Relaxed structures from a DFT study of CN adsorbed on Ni/Si-terminated NiSi(010) (axes b < a < c)

They can include metastable forms and reference structures, such as a clean host or a free molecule. Learned potentials proposed many of the starting structures, and made any amorphous part.

A slab (CNNi40Si40), relaxed in rev-vdW-DF2 with the first 32 atoms held:
82
Lattice="11.2008 0 0 -5.6004 10.3126 0 0 0 22.5" pbc="T T F"
Ni 1.742 0.04 6
Ni 7.342 0.04 6
Si -0.473 0.931 6
Si 5.128 0.931 6
Ni 1.058 2.618 6
Ni 6.659 2.618 6
Si 3.273 3.509 6
Si 8.873 3.509 6
Ni 1.742 5.196 6
Ni 7.343 5.196 6
Si -0.473 6.087 6
Si 5.128 6.087 6
Ni 1.058 7.774 6
Ni 6.659 7.774 6
Si -2.328 8.666 6
Si 3.273 8.666 6
Si 2.328 1.647 7.682
Si 7.928 1.647 7.682
Ni -1.058 2.538 7.682
Ni 4.542 2.538 7.682
Si 0.473 4.225 7.682
Si 6.073 4.225 7.682
Ni -1.742 5.117 7.682
Ni 3.858 5.117 7.682
Si -3.273 6.803 7.682
Si 2.328 6.803 7.682
Ni -1.058 7.695 7.682
Ni 4.542 7.695 7.682
Si 0.473 9.382 7.682
Si 6.073 9.382 7.682
Ni -1.742 10.273 7.682
Ni 3.858 10.273 7.682
Si -0.461 0.932 9.34
Si 5.148 0.943 9.347
Ni 1.052 2.629 9.343
Si 3.243 3.517 9.34
Si 5.124 6.098 9.344
Ni 1.045 7.782 9.347
Ni 6.655 7.778 9.327
Si -2.344 8.681 9.33
Si 3.253 8.675 9.337
Ni 1.745 0.062 9.368
Ni 7.354 0.059 9.36
Ni 6.677 2.638 9.409
Si 8.876 3.526 9.351
Ni 1.728 5.203 9.373
Ni 7.347 5.202 9.374
Si -0.473 6.063 9.371
Ni -1.069 2.514 11
Ni 4.507 2.551 10.997
Si 6.002 4.267 11.02
Ni 3.836 5.139 11.011
Si -3.249 6.803 11.023
Si 2.312 6.818 11.04
Ni -1.065 7.707 10.973
Ni 4.503 7.704 11.006
Si 6.093 9.313 10.996
Si 0.461 9.388 11.022
Ni -1.723 10.288 11.012
Ni 3.883 10.274 11.033
Si 7.972 1.647 11.082
Si 2.318 1.681 11.076
Si 0.478 4.169 11.078
Ni -1.716 5.094 11.109
Ni 1.804 0.009 12.523
Ni 6.611 2.68 12.507
Ni 7.327 0.071 12.579
Si -0.284 0.772 12.588
Si 5.195 0.921 12.643
Ni 1.743 5.241 12.578
Ni 7.259 5.279 12.553
Si -0.389 6.146 12.635
Ni 1.06 7.846 12.587
Ni 6.673 7.791 12.575
Si 3.224 3.512 12.665
Si 8.702 3.566 12.721
Si 5.132 6.103 12.693
Si -2.357 8.585 12.681
Si 3.204 8.646 12.689
Ni 1.052 2.623 12.795
C -0.328 3.009 13.927
N -1.468 3.292 14.208

A slab (CNNi40Si40), relaxed in rev-vdW-DF2 with the first 32 atoms held:
82
Lattice="11.2008 0 0 -5.6004 10.3126 0 0 0 22.5" pbc="T T F"
Ni 1.742 0.04 6
Ni 7.342 0.04 6
Si -0.473 0.931 6
Si 5.128 0.931 6
Ni 1.058 2.618 6
Ni 6.659 2.618 6
Si 3.273 3.509 6
Si 8.873 3.509 6
Ni 1.742 5.196 6
Ni 7.343 5.196 6
Si -0.473 6.087 6
Si 5.128 6.087 6
Ni 1.058 7.774 6
Ni 6.659 7.774 6
Si -2.328 8.666 6
Si 3.273 8.666 6
Si 2.328 1.647 7.682
Si 7.928 1.647 7.682
Ni -1.058 2.538 7.682
Ni 4.542 2.538 7.682
Si 0.473 4.225 7.682
Si 6.073 4.225 7.682
Ni -1.742 5.117 7.682
Ni 3.858 5.117 7.682
Si -3.273 6.803 7.682
Si 2.328 6.803 7.682
Ni -1.058 7.695 7.682
Ni 4.542 7.695 7.682
Si 0.473 9.382 7.682
Si 6.073 9.382 7.682
Ni -1.742 10.273 7.682
Ni 3.858 10.273 7.682
Ni 7.344 0.043 9.341
Ni 1.78 0.051 9.334
Si 5.153 0.903 9.343
Si -0.397 0.967 9.257
Ni 1.047 2.662 9.323
Si 3.221 3.572 9.294
Si 3.246 8.625 9.333
Si -2.326 8.675 9.337
Ni 6.676 2.608 9.424
Si 8.854 3.475 9.364
Ni 1.711 5.234 9.426
Ni 7.345 5.196 9.367
Si -0.48 6.084 9.354
Si 5.113 6.134 9.382
Ni 1.049 7.785 9.37
Ni 6.679 7.787 9.408
Ni 4.498 2.565 10.836
Ni 3.937 10.274 10.779
Si 2.328 1.653 10.978
Si 6.013 4.237 11.008
Ni -1.739 5.081 11.042
Ni -1.062 7.705 11.001
Si 0.444 9.425 11.037
Si 6.072 9.434 11.008
Ni -1.727 10.272 11.039
Ni -1.146 2.455 11.067
Si 0.418 4.112 11.057
Ni 3.857 5.154 11.051
Si -3.213 6.791 11.056
Si 2.339 6.879 11.114
Ni 4.472 7.772 11.106
Si 7.774 1.244 11.304
Ni 6.509 2.59 12.496
Si 8.62 3.407 12.513
Ni 1.783 5.152 12.5
Ni 7.31 5.222 12.542
Si -0.248 6.071 12.489
Ni 6.685 7.85 12.503
Ni 1.771 0.11 12.561
Ni 1.036 2.557 12.563
Si 5.232 6.134 12.607
Si 10.731 0.781 12.702
Si 3.2 3.376 12.682
Ni 1.105 7.926 12.673
Si -2.406 8.676 12.71
Si 3.095 9.255 12.663
Si 4.59 1.305 12.827
Ni 6.547 0.045 13.108
C -0.186 9.192 14.007
N -1.256 8.64 14.158

A slab (CNNi40Si40), relaxed in rev-vdW-DF2 with the first 32 atoms held:
82
Lattice="11.2008 0 0 -5.6004 10.3126 0 0 0 22.5" pbc="T T F"
Ni 1.742 0.04 6
Ni 7.342 0.04 6
Si -0.473 0.931 6
Si 5.128 0.931 6
Ni 1.058 2.618 6
Ni 6.659 2.618 6
Si 3.273 3.509 6
Si 8.873 3.509 6
Ni 1.742 5.196 6
Ni 7.343 5.196 6
Si -0.473 6.087 6
Si 5.128 6.087 6
Ni 1.058 7.774 6
Ni 6.659 7.774 6
Si -2.328 8.666 6
Si 3.273 8.666 6
Si 2.328 1.647 7.682
Si 7.928 1.647 7.682
Ni -1.058 2.538 7.682
Ni 4.542 2.538 7.682
Si 0.473 4.225 7.682
Si 6.073 4.225 7.682
Ni -1.742 5.117 7.682
Ni 3.858 5.117 7.682
Si -3.273 6.803 7.682
Si 2.328 6.803 7.682
Ni -1.058 7.695 7.682
Ni 4.542 7.695 7.682
Si 0.473 9.382 7.682
Si 6.073 9.382 7.682
Ni -1.742 10.273 7.682
Ni 3.858 10.273 7.682
Si -0.461 0.949 9.334
Ni 1.061 2.634 9.342
Ni 6.644 2.625 9.343
Si 3.267 3.512 9.344
Si 8.856 3.516 9.338
Si 5.15 6.094 9.347
Si 3.246 8.673 9.337
Ni 1.755 0.046 9.366
Ni 7.33 0.05 9.359
Si 5.117 0.92 9.374
Ni 1.749 5.203 9.35
Ni 7.351 5.209 9.361
Si -0.466 6.099 9.355
Ni 1.049 7.787 9.364
Ni 6.678 7.79 9.397
Si -2.314 8.68 9.363
Si 2.342 1.646 11.032
Si 7.918 1.667 11.027
Ni -1.087 2.549 11.001
Ni 4.53 2.538 11.023
Si 0.479 4.198 11.026
Si 6.068 4.206 11.031
Ni -1.716 5.111 11.026
Ni 3.881 5.108 11.009
Si 2.354 6.792 11.03
Ni 4.517 7.702 10.994
Si 6.011 9.419 11.007
Ni 3.847 10.302 10.983
Si -3.226 6.799 11.069
Ni -1.07 7.701 11.057
Si 0.471 9.375 11.065
Ni -1.715 10.271 11.118
Ni 1.666 0.101 12.548
Ni 6.62 7.837 12.489
Ni 7.364 0.096 12.578
Ni 1.052 2.633 12.57
Ni 6.675 2.668 12.599
Ni 1.777 5.2 12.561
Ni 7.335 5.222 12.567
Si -0.326 6.049 12.603
Si 5.208 6.076 12.627
Ni 1.106 7.8 12.571
Si 3.219 8.666 12.647
Si -0.467 0.931 12.677
Si 5.228 0.947 12.686
Si 3.204 3.454 12.686
Si 8.809 3.486 12.678
Si -2.451 8.688 12.714
C -1.679 8.422 14.385
N -1.237 8.262 15.455

A slab (CNNi40Si40), relaxed in rev-vdW-DF2 with the first 32 atoms held:
82
Lattice="11.2008 0 0 -5.6004 10.3126 0 0 0 22.5" pbc="T T F"
Ni 1.742 0.04 6
Ni 7.342 0.04 6
Si -0.473 0.931 6
Si 5.128 0.931 6
Ni 1.058 2.618 6
Ni 6.659 2.618 6
Si 3.273 3.509 6
Si 8.873 3.509 6
Ni 1.742 5.196 6
Ni 7.343 5.196 6
Si -0.473 6.087 6
Si 5.128 6.087 6
Ni 1.058 7.774 6
Ni 6.659 7.774 6
Si -2.328 8.666 6
Si 3.273 8.666 6
Si 2.328 1.647 7.682
Si 7.928 1.647 7.682
Ni -1.058 2.538 7.682
Ni 4.542 2.538 7.682
Si 0.473 4.225 7.682
Si 6.073 4.225 7.682
Ni -1.742 5.117 7.682
Ni 3.858 5.117 7.682
Si -3.273 6.803 7.682
Si 2.328 6.803 7.682
Ni -1.058 7.695 7.682
Ni 4.542 7.695 7.682
Si 0.473 9.382 7.682
Si 6.073 9.382 7.682
Ni -1.742 10.273 7.682
Ni 3.858 10.273 7.682
Si 5.16 0.929 9.338
Si 3.237 3.521 9.321
Ni 1.723 5.214 9.35
Si 5.15 6.111 9.319
Ni 1.041 7.781 9.338
Ni 6.66 7.788 9.339
Si -2.338 8.655 9.349
Ni 1.732 0.042 9.385
Ni 7.355 0.052 9.377
Si -0.484 0.933 9.372
Ni 1.042 2.627 9.354
Ni 6.685 2.631 9.391
Si 8.89 3.519 9.365
Ni 7.365 5.204 9.363
Si -0.494 6.083 9.373
Si 3.269 8.692 9.358
Ni 4.538 2.548 10.941
Ni 3.854 5.154 10.935
Si 2.397 1.663 10.993
Si 0.47 4.221 11.048
Si 6.015 4.28 10.997
Si -3.285 6.785 11.05
Si 2.318 6.824 11.014
Ni 4.511 7.701 11.01
Si 0.441 9.341 11.022
Si 6.077 9.333 11.045
Ni -1.731 10.247 10.989
Si 7.965 1.645 11.083
Ni -1.06 2.541 11.052
Ni -1.715 5.116 11.129
Ni -1.094 7.669 11.051
Ni 3.912 10.29 11.126
Ni 7.294 0.05 12.541
Ni 1.79 0.085 12.52
Ni 1.208 2.691 12.537
Ni 6.555 2.674 12.495
Si 5.168 0.894 12.626
Ni 1.804 5.225 12.551
Ni 7.232 5.255 12.599
Ni 1.065 7.805 12.593
Ni 6.631 7.776 12.592
Si -0.293 0.965 12.692
Si 3.354 3.543 12.671
Si 8.676 3.541 12.683
Si -0.338 6.06 12.705
Si 5.087 6.056 12.704
Si -2.429 8.617 12.689
Si 3.181 8.64 12.661
C 9.569 2.506 13.963
N 10.092 1.505 14.378

A slab (CNNi40Si40), relaxed in rev-vdW-DF2 with the first 32 atoms held:
82
Lattice="11.2008 0 0 -5.6004 10.3126 0 0 0 22.5" pbc="T T F"
Ni 1.742 0.04 6
Ni 7.342 0.04 6
Si -0.473 0.931 6
Si 5.128 0.931 6
Ni 1.058 2.618 6
Ni 6.659 2.618 6
Si 3.273 3.509 6
Si 8.873 3.509 6
Ni 1.742 5.196 6
Ni 7.343 5.196 6
Si -0.473 6.087 6
Si 5.128 6.087 6
Ni 1.058 7.774 6
Ni 6.659 7.774 6
Si -2.328 8.666 6
Si 3.273 8.666 6
Si 2.328 1.647 7.682
Si 7.928 1.647 7.682
Ni -1.058 2.538 7.682
Ni 4.542 2.538 7.682
Si 0.473 4.225 7.682
Si 6.073 4.225 7.682
Ni -1.742 5.117 7.682
Ni 3.858 5.117 7.682
Si -3.273 6.803 7.682
Si 2.328 6.803 7.682
Ni -1.058 7.695 7.682
Ni 4.542 7.695 7.682
Si 0.473 9.382 7.682
Si 6.073 9.382 7.682
Ni -1.742 10.273 7.682
Ni 3.858 10.273 7.682
Si -0.449 0.935 9.332
Si 8.871 3.522 9.345
Si 5.133 6.095 9.338
Ni 1.043 7.785 9.345
Ni 6.657 7.782 9.329
Si -2.34 8.686 9.34
Si 3.25 8.662 9.329
Ni 1.749 0.066 9.374
Ni 7.344 0.053 9.353
Si 5.131 0.95 9.361
Ni 1.059 2.631 9.353
Ni 6.666 2.636 9.404
Si 3.255 3.51 9.354
Ni 1.736 5.2 9.366
Ni 7.348 5.2 9.372
Si -0.469 6.07 9.365
Ni -1.065 2.521 10.993
Si 6.018 4.255 11.032
Ni 3.849 5.138 11.005
Si -3.255 6.801 11.025
Si 2.324 6.824 11.024
Ni -1.07 7.711 10.987
Ni 4.513 7.69 11.005
Si 6.092 9.308 11.008
Si 0.458 9.388 11.025
Ni -1.73 10.296 11.04
Ni 3.878 10.253 10.98
Si 7.979 1.637 11.053
Si 2.298 1.684 11.114
Ni 4.5 2.555 11.05
Si 0.483 4.186 11.069
Ni -1.708 5.11 11.082
Si -0.317 0.807 12.537
Ni 6.669 2.674 12.52
Ni 1.774 0.009 12.551
Ni 7.352 0.068 12.566
Ni 1.742 5.274 12.567
Ni 7.302 5.252 12.561
Si -0.397 6.14 12.645
Ni 1.068 7.842 12.577
Ni 6.668 7.776 12.585
Si 5.231 0.929 12.65
Si 3.192 3.543 12.689
Si 8.787 3.542 12.688
Si 5.159 6.071 12.69
Si -2.375 8.59 12.683
Si 3.214 8.642 12.676
Ni 1.03 2.674 12.759
C -1.105 3.26 14.028
N -0.109 3.129 14.648
